Relaxed point defects in LaMnSi2 (Cmcm)

Each is one defect in a periodic cell, named by the atoms that it adds and removes. Nearby atoms may have rearranged, and its site needn't be the most stable one. Unless it was free, the lattice is the bulk crystal's, which may come from another functional.

One interstitial N atom (La16Mn16NSi32, net moment 0.2 μB), relaxed in r2SCAN with the lattice free:
65
Lattice="8.5306 0 0 -21.3266 0 8.3171 21.3266 -17.7897 0" pbc="T T T"
La 17.069 -16.018 1.034
La 21.335 -16.007 1.022
Mn 14.943 -13.331 1.027
Mn 19.195 -13.331 1.027
Si 12.804 -11.991 1.01
Si 17.069 -11.969 1.032
Si 12.804 -9.534 1.005
Si 17.069 -9.492 1.04
La 6.403 -7.144 1.034
La 10.674 -7.144 1.034
Mn 8.539 -4.425 1.013
Si 2.096 -3.041 0.994
Si 6.451 -3.041 0.994
Si 2.134 -0.573 1.024
Si 6.412 -0.573 1.024
Mn 4.273 -4.403 1.087
Si 14.921 -17.181 3.108
Si 19.217 -17.181 3.108
Si 10.67 -14.71 3.108
Si 14.937 -14.71 3.108
Mn 8.539 -13.364 3.108
Mn 12.804 -13.36 3.108
La 6.416 -10.688 3.108
La 10.661 -10.688 3.108
Si 4.273 -8.439 3.108
Si 8.539 -8.29 3.108
Si 4.273 -5.974 3.108
Si 0.008 -5.777 3.108
Mn -2.2 -4.424 3.108
Mn 2.216 -4.424 3.108
N 4.273 -4.148 3.108
La -4.257 -1.739 3.108
La 0.008 -1.75 3.108
Mn -4.257 -4.403 5.129
La 8.539 -16.018 5.182
La 12.804 -16.007 5.193
Mn 6.412 -13.331 5.189
Mn 10.665 -13.331 5.189
Si 4.273 -11.991 5.205
Si 8.539 -11.968 5.184
Si 0.008 -9.492 5.176
Si 4.273 -9.534 5.21
La -2.127 -7.144 5.181
La 2.143 -7.144 5.181
Mn 0.008 -4.425 5.203
Si -6.435 -3.041 5.222
Si -2.08 -3.041 5.222
Si -10.649 -0.573 5.191
Si -6.396 -0.573 5.191
Si -4.257 -5.803 7.243
Si 2.141 -17.184 7.266
Si 6.406 -17.184 7.266
Si 2.141 -14.716 7.266
Si 6.406 -14.716 7.266
Mn 0.008 -13.365 7.252
Mn 4.273 -13.365 7.28
La -2.125 -10.677 7.266
La 2.141 -10.677 7.266
Si -8.523 -8.301 7.26
Si -4.257 -8.301 7.272
Si -8.523 -5.803 7.29
Mn -10.655 -4.462 7.266
Mn -6.39 -4.462 7.266
La -12.788 -1.743 7.252
La -8.523 -1.743 7.281
